Relaxed structures from a DFT study of CH3N(C)CH(O)CHN(C)CH3 adsorbed on Co(0001)

They can include metastable forms and reference structures, such as a clean host or a free molecule. Learned potentials proposed many of the starting structures, and made any amorphous part.

A slab (C6Co64H8N2O, net moment 100.9 μB), relaxed in rev-vdW-DF2 with the first 32 atoms held:
81
Lattice="9.913 0 0 -4.9565 8.5849 0 0 0 22.5" pbc="T T F"
Co 0 1.431 6
Co 2.478 1.431 6
Co 4.957 1.431 6
Co 7.435 1.431 6
Co -1.239 3.577 6
Co 1.239 3.577 6
Co 3.717 3.577 6
Co 6.196 3.577 6
Co -2.478 5.723 6
Co 0 5.723 6
Co 2.478 5.723 6
Co 4.957 5.723 6
Co -3.717 7.87 6
Co -1.239 7.87 6
Co 1.239 7.87 6
Co 3.717 7.87 6
Co 1.239 0.715 8.001
Co 3.717 0.715 8.001
Co 6.196 0.715 8.001
Co 8.674 0.715 8.001
Co 0 2.862 8.001
Co 2.478 2.862 8.001
Co 4.957 2.862 8.001
Co 7.435 2.862 8.001
Co -1.239 5.008 8.001
Co 1.239 5.008 8.001
Co 3.717 5.008 8.001
Co 6.196 5.008 8.001
Co -2.478 7.154 8.001
Co 0 7.154 8.001
Co 2.478 7.154 8.001
Co 4.957 7.154 8.001
Co -0.003 1.432 10.027
Co 2.484 1.43 10.025
Co 4.959 1.433 10.019
Co 7.437 1.447 10.036
Co -1.239 3.56 10.029
Co 1.237 3.578 10.024
Co 3.728 3.575 10.025
Co -2.503 5.715 10.037
Co 0.006 5.72 10.023
Co 2.482 5.724 10.027
Co 4.973 5.713 10.047
Co -3.718 7.871 10.023
Co -1.235 7.871 10.027
Co 1.232 7.86 10.018
Co 3.713 7.866 10.026
Co 6.226 3.596 10.109
Co 2.447 2.869 11.949
Co 1.239 0.726 11.962
Co 3.653 0.687 12.039
Co 6.231 0.658 11.984
Co 8.677 0.691 11.961
Co 0.059 2.847 12.038
Co 4.942 2.912 11.986
Co -1.235 5.048 11.951
Co 1.255 5.018 11.965
Co 3.694 5.023 11.953
Co 0.004 7.135 11.959
Co -2.476 7.171 11.95
Co 2.473 7.152 11.969
Co 4.947 7.182 11.958
Co 7.427 2.783 12.193
Co 6.167 5.069 12.152
C 4.95 1.354 13.13
C -1.137 3.589 13.209
N 5.242 2.37 14.01
O 6.309 5.073 14.04
C 6.675 2.669 14.07
N -1.442 4.103 14.416
H 7.203 1.869 14.621
C 6.995 4.048 14.654
H 3.33 2.428 14.845
H 0.462 4.815 14.866
C 4.346 2.748 15.11
H 4.374 3.838 15.237
C -0.548 4.837 15.296
H -0.875 5.886 15.386
H 6.844 4.117 15.755
H 4.665 2.246 16.039
H -0.533 4.374 16.295

A slab (C6Co64H8N2O, net moment 101.3 μB), relaxed in rev-vdW-DF2 with the first 32 atoms held:
81
Lattice="9.913 0 0 -4.9565 8.5849 0 0 0 22.5" pbc="T T F"
Co 0 1.431 6
Co 2.478 1.431 6
Co 4.957 1.431 6
Co 7.435 1.431 6
Co -1.239 3.577 6
Co 1.239 3.577 6
Co 3.717 3.577 6
Co 6.196 3.577 6
Co -2.478 5.723 6
Co 0 5.723 6
Co 2.478 5.723 6
Co 4.957 5.723 6
Co -3.717 7.87 6
Co -1.239 7.87 6
Co 1.239 7.87 6
Co 3.717 7.87 6
Co 1.239 0.715 8.001
Co 3.717 0.715 8.001
Co 6.196 0.715 8.001
Co 8.674 0.715 8.001
Co 0 2.862 8.001
Co 2.478 2.862 8.001
Co 4.957 2.862 8.001
Co 7.435 2.862 8.001
Co -1.239 5.008 8.001
Co 1.239 5.008 8.001
Co 3.717 5.008 8.001
Co 6.196 5.008 8.001
Co -2.478 7.154 8.001
Co 0 7.154 8.001
Co 2.478 7.154 8.001
Co 4.957 7.154 8.001
Co -0.007 1.425 10.028
Co 2.464 1.44 9.98
Co 4.964 1.422 10.035
Co 7.424 1.421 10.048
Co -1.234 3.578 10.023
Co 1.239 3.584 10.032
Co 3.719 3.567 10.031
Co 6.194 3.571 10.034
Co -2.477 5.719 10.023
Co 2.489 5.725 10.041
Co 4.958 5.716 10.025
Co -3.716 7.868 10.01
Co -1.22 7.863 10.027
Co 3.717 7.853 10.028
Co 0.013 5.743 10.052
Co 1.256 7.892 10.115
Co 1.276 0.713 11.932
Co -2.462 7.139 11.945
Co 3.652 0.736 11.96
Co 8.685 0.772 11.985
Co 0.005 2.866 11.954
Co 2.481 2.853 11.956
Co 4.97 2.867 11.993
Co 7.44 2.899 11.966
Co -1.243 5.005 11.96
Co 1.242 4.96 11.974
Co 3.752 4.962 11.963
Co 6.208 5.002 11.967
Co 5.06 7.113 12.014
Co 0.027 7.142 12.084
Co 2.476 7.063 12.11
Co 6.213 0.806 12.259
C 3.836 7.813 13.127
C 4.717 0.417 13.324
O 1.281 6.83 13.698
N 8.471 0.197 14.04
C 7.051 0.515 14.107
C 1.243 7.936 14.612
N -0.093 8.528 14.58
H 6.914 1.409 14.734
H 0.485 0.364 14.824
H -1.433 6.913 14.916
C 9.369 0.603 15.124
H -2.079 8.557 15.199
H -0.636 1.687 15.281
C -1.196 7.917 15.314
H 1.491 7.56 15.623
H 9.114 0.066 16.053
H -0.931 7.843 16.377

A slab (C6Co64H8N2O, net moment 100.9 μB), relaxed in rev-vdW-DF2 with the first 32 atoms held:
81
Lattice="9.913 0 0 -4.9565 8.5849 0 0 0 22.5" pbc="T T F"
Co 0 1.431 6
Co 2.478 1.431 6
Co 4.957 1.431 6
Co 7.435 1.431 6
Co -1.239 3.577 6
Co 1.239 3.577 6
Co 3.717 3.577 6
Co 6.196 3.577 6
Co -2.478 5.723 6
Co 0 5.723 6
Co 2.478 5.723 6
Co 4.957 5.723 6
Co -3.717 7.87 6
Co -1.239 7.87 6
Co 1.239 7.87 6
Co 3.717 7.87 6
Co 1.239 0.715 8.001
Co 3.717 0.715 8.001
Co 6.196 0.715 8.001
Co 8.674 0.715 8.001
Co 0 2.862 8.001
Co 2.478 2.862 8.001
Co 4.957 2.862 8.001
Co 7.435 2.862 8.001
Co -1.239 5.008 8.001
Co 1.239 5.008 8.001
Co 3.717 5.008 8.001
Co 6.196 5.008 8.001
Co -2.478 7.154 8.001
Co 0 7.154 8.001
Co 2.478 7.154 8.001
Co 4.957 7.154 8.001
Co 2.479 1.427 10.021
Co 4.973 1.428 10.031
Co -1.234 3.565 10.039
Co 1.237 3.577 10.022
Co 3.728 3.574 10.019
Co 6.203 3.564 10.011
Co -2.472 5.697 10.011
Co 2.481 5.721 10.024
Co 4.97 5.721 10.028
Co -3.732 7.881 10.023
Co -1.226 7.87 9.992
Co 1.228 7.865 10.049
Co -0.002 1.412 10.056
Co 7.456 1.421 10.059
Co -0.003 5.736 10.053
Co 3.709 7.881 10.055
Co 2.478 2.907 11.942
Co 6.223 0.731 11.976
Co 1.309 0.785 12.021
Co 3.733 0.779 11.977
Co 0.008 2.872 11.966
Co 4.976 2.891 11.954
Co 7.44 2.859 11.981
Co -1.225 4.97 11.985
Co 1.226 5.018 11.973
Co 3.701 4.997 11.955
Co -2.523 7.117 11.962
Co 2.421 7.135 11.961
Co 4.91 7.139 12.029
Co 8.723 0.718 12.132
Co 6.194 4.978 12.051
Co -0.011 7.162 12.105
C -3.6 6.355 13.247
C -1.372 7.857 13.173
O 4.41 8.191 13.684
C 1.711 0.551 13.984
N 3.12 0.128 14.127
H 1.607 1.515 14.505
N -3.841 6.769 14.521
C -4.326 8.158 14.511
H 4.943 0.228 15.142
H 4.325 5.734 15.163
C 3.892 0.497 15.311
H 5.879 4.865 15.36
C 5.39 5.845 15.434
H 3.814 1.582 15.476
H -4.636 8.415 15.542
H -1.449 8.546 16.195
H 5.474 6.222 16.462

A slab (C6Co64H8N2O, net moment 101.2 μB), relaxed in rev-vdW-DF2 with the first 32 atoms held:
81
Lattice="9.913 0 0 -4.9565 8.5849 0 0 0 22.5" pbc="T T F"
Co 0 1.431 6
Co 2.478 1.431 6
Co 4.957 1.431 6
Co 7.435 1.431 6
Co -1.239 3.577 6
Co 1.239 3.577 6
Co 3.717 3.577 6
Co 6.196 3.577 6
Co -2.478 5.723 6
Co 0 5.723 6
Co 2.478 5.723 6
Co 4.957 5.723 6
Co -3.717 7.87 6
Co -1.239 7.87 6
Co 1.239 7.87 6
Co 3.717 7.87 6
Co 1.239 0.715 8.001
Co 3.717 0.715 8.001
Co 6.196 0.715 8.001
Co 8.674 0.715 8.001
Co 0 2.862 8.001
Co 2.478 2.862 8.001
Co 4.957 2.862 8.001
Co 7.435 2.862 8.001
Co -1.239 5.008 8.001
Co 1.239 5.008 8.001
Co 3.717 5.008 8.001
Co 6.196 5.008 8.001
Co -2.478 7.154 8.001
Co 0 7.154 8.001
Co 2.478 7.154 8.001
Co 4.957 7.154 8.001
Co -0.006 1.423 10.025
Co 2.465 1.429 9.993
Co 4.965 1.429 10.035
Co 7.442 1.427 10.015
Co -1.237 3.595 10.047
Co 1.239 3.571 10.029
Co 3.715 3.572 10.018
Co 6.204 3.573 10.009
Co -0.014 5.712 10.034
Co 2.476 5.721 10.016
Co 4.959 5.728 10.031
Co -3.712 7.856 10.046
Co -1.256 7.866 10.04
Co 1.236 7.869 10.045
Co 3.717 7.87 10.008
Co -2.44 5.739 10.097
Co 1.264 4.985 11.948
Co 1.255 0.729 11.958
Co 8.68 0.694 11.962
Co 3.727 0.764 11.996
Co 0.021 2.828 11.959
Co 2.492 2.85 11.963
Co 7.434 2.826 11.95
Co 4.954 2.871 11.955
Co 3.701 4.99 11.958
Co 6.184 4.972 11.956
Co 0.002 7.092 11.984
Co 2.507 7.138 11.953
Co 4.918 7.147 12.038
Co 6.236 0.723 12.061
Co -1.214 4.935 12.154
Co -2.496 7.208 12.224
C 4.96 0.056 13.183
C 6.066 6.435 13.265
O -1.404 4.895 14.046
N -0.289 7.604 14.031
C -1.722 7.309 14.09
N 6.378 5.909 14.458
H -2.245 8.115 14.637
C -2.05 5.934 14.675
H 1.63 7.506 14.847
H 4.479 5.177 14.901
C 0.614 7.185 15.111
H 0.578 6.091 15.205
C 5.49 5.152 15.328
H 5.826 4.105 15.393
H -1.884 5.856 15.773
H 0.306 7.659 16.059
H 5.477 5.595 16.336
